Relaxed structures from a DFT study of the etch step (*N)2(*NH)SiF + HF(g) + HF(g) → (*N)(*NH)SiF2 + *NH + HF(g) (HF breaking the Si-N back bond (to *N), with a second HF as the proton's relay) on β-Si3N4(0001) with 6.0 NH2 and 6.0 NH per nm²

They can include metastable forms and reference structures, such as a clean host or a free molecule. Learned potentials proposed many of the starting structures, and made any amorphous part.

A slab (F2H44N68Si45), relaxed in r2SCAN+rVV10 with the first 60 atoms held:
159
Lattice="13.1581 0 0 -6.5791 11.3953 0 0 0 25" pbc="T T F"
H 10.907 0.976 6
H 6.859 1.361 6
H 1.971 1.461 6
H 4.328 4.775 6
H 0.28 5.159 6
H 8.55 5.26 6
H -2.251 8.573 6
H 6.859 8.958 6
H 1.971 9.058 6
H 4.546 1.866 6.36
H -0.657 2.727 6.36
H 9.269 3.005 6.359
H -2.033 5.664 6.36
H 5.922 6.525 6.36
H 2.689 6.803 6.359
H 4.546 9.463 6.36
H -0.657 10.323 6.36
H -3.89 10.602 6.359
N 8.772 0 7.197
Si 10.487 0.212 7.197
Si 7.731 1.379 7.197
Si 1.52 2.207 7.197
N -0.203 2.392 7.197
N 4.609 2.426 7.197
N 8.752 2.779 7.197
N 2.193 3.798 7.197
Si 3.908 4.011 7.197
Si 1.152 5.177 7.197
Si 8.099 6.006 7.197
N -1.97 6.225 7.197
N 6.376 6.191 7.197
N 2.173 6.577 7.197
N -4.386 7.597 7.197
Si -2.672 7.809 7.197
Si 7.731 8.975 7.197
Si 1.52 9.804 7.197
N -0.203 9.989 7.197
N 4.609 10.023 7.197
N -4.406 10.375 7.197
N 4.386 0 8.649
N 10.985 1.02 8.649
N 1.97 1.372 8.649
N 6.783 1.406 8.649
Si 5.059 1.591 8.649
Si -1.152 2.42 8.649
Si 9.251 3.586 8.649
N -2.193 3.799 8.649
N 4.406 4.818 8.649
N 0.203 5.205 8.649
N 8.549 5.171 8.649
Si -1.52 5.389 8.649
Si 5.427 6.218 8.649
Si 2.672 7.384 8.649
N 4.386 7.597 8.649
N -2.173 8.617 8.649
N 1.97 8.969 8.649
N 6.782 9.003 8.649
Si 5.059 9.188 8.649
Si -1.152 10.017 8.649
Si -3.908 11.183 8.649
N 8.776 0.014 10.13
Si 10.499 0.207 10.108
Si 7.737 1.399 10.102
Si 1.486 2.19 10.132
N -0.233 2.408 10.099
N 4.603 2.411 10.092
N 8.757 2.8 10.095
Si 3.91 4 10.115
Si 1.158 5.184 10.117
Si 8.083 6.004 10.099
N -1.955 6.218 10.091
N 6.362 6.196 10.087
N 2.186 6.585 10.095
N 8.773 7.587 10.135
Si -2.665 7.799 10.099
Si 7.736 8.969 10.1
Si 1.514 9.819 10.093
N -0.208 9.994 10.084
N 4.625 10.018 10.094
N -4.349 10.325 10.061
N 2.188 3.778 10.182
N 1.846 1.205 11.541
Si 5.071 1.593 11.55
Si -1.204 2.458 11.547
Si 5.421 6.223 11.548
Si 2.672 7.431 11.539
N 1.952 8.995 11.543
Si -1.138 9.997 11.545
Si -3.847 11.108 11.51
N 10.996 1.016 11.566
N 6.789 1.443 11.554
Si 9.228 3.617 11.556
N 10.943 3.833 11.637
N 4.425 4.807 11.566
N 0.225 5.245 11.579
N 8.521 5.183 11.555
Si -1.497 5.406 11.555
N 4.393 7.608 11.629
N -2.15 8.597 11.551
N 6.81 9.051 11.567
Si 5.081 9.197 11.565
N -2.162 11.392 11.617
N 4.499 2.441 12.917
N -0.16 2.514 12.896
N 8.745 2.741 12.939
N -2.027 6.252 12.938
N 6.439 6.259 12.91
N 2.165 6.613 12.941
N -0.155 10.015 12.933
N 4.486 10.03 12.926
N -4.297 10.284 12.928
Si 10.462 0.23 13.028
Si 0.998 1.307 13.005
Si 7.712 1.381 13.018
Si 8.12 6.027 13.013
Si -2.668 7.831 13.02
Si 7.746 8.973 13.034
Si 1.54 9.819 13.014
Si 3.977 4.065 13.067
Si 1.149 5.248 13.059
N 8.753 0.019 13.174
N -4.368 7.606 13.184
F 0.082 0.062 13.405
N 2.296 4.034 13.392
H 4.101 1.807 13.6
H 9.51 2.678 13.611
H -0.325 3.235 13.592
H -2.488 5.618 13.592
H 2.928 6.567 13.613
H 6.075 6.893 13.618
H 4.067 9.394 13.601
H -3.541 10.226 13.609
H -0.505 10.685 13.617
H 2.026 3.29 14.011
F 1.901 1.45 14.328
N 10.827 1.154 14.444
N 6.699 1.317 14.418
N 0.103 5.134 14.432
N 8.667 5.186 14.421
N -2.207 8.718 14.431
N 6.743 8.873 14.432
N 2.083 9.011 14.444
H 8.375 4.228 14.547
N 4.591 4.885 14.455
H -0.654 5.799 14.5
H 6.044 2.074 14.56
H 5.58 5.015 14.598
H 1.75 8.073 14.61
H -1.222 8.893 14.572
H 6.1 9.633 14.596
H 11.782 1.366 14.68
H 10.305 0.874 15.262
H 7.185 1.09 15.274
H 4.096 4.702 15.315
H 0.582 5.022 15.314
H 8.619 5.713 15.282
H -2.654 8.409 15.283
H 7.235 8.624 15.278
H 2.037 9.576 15.28
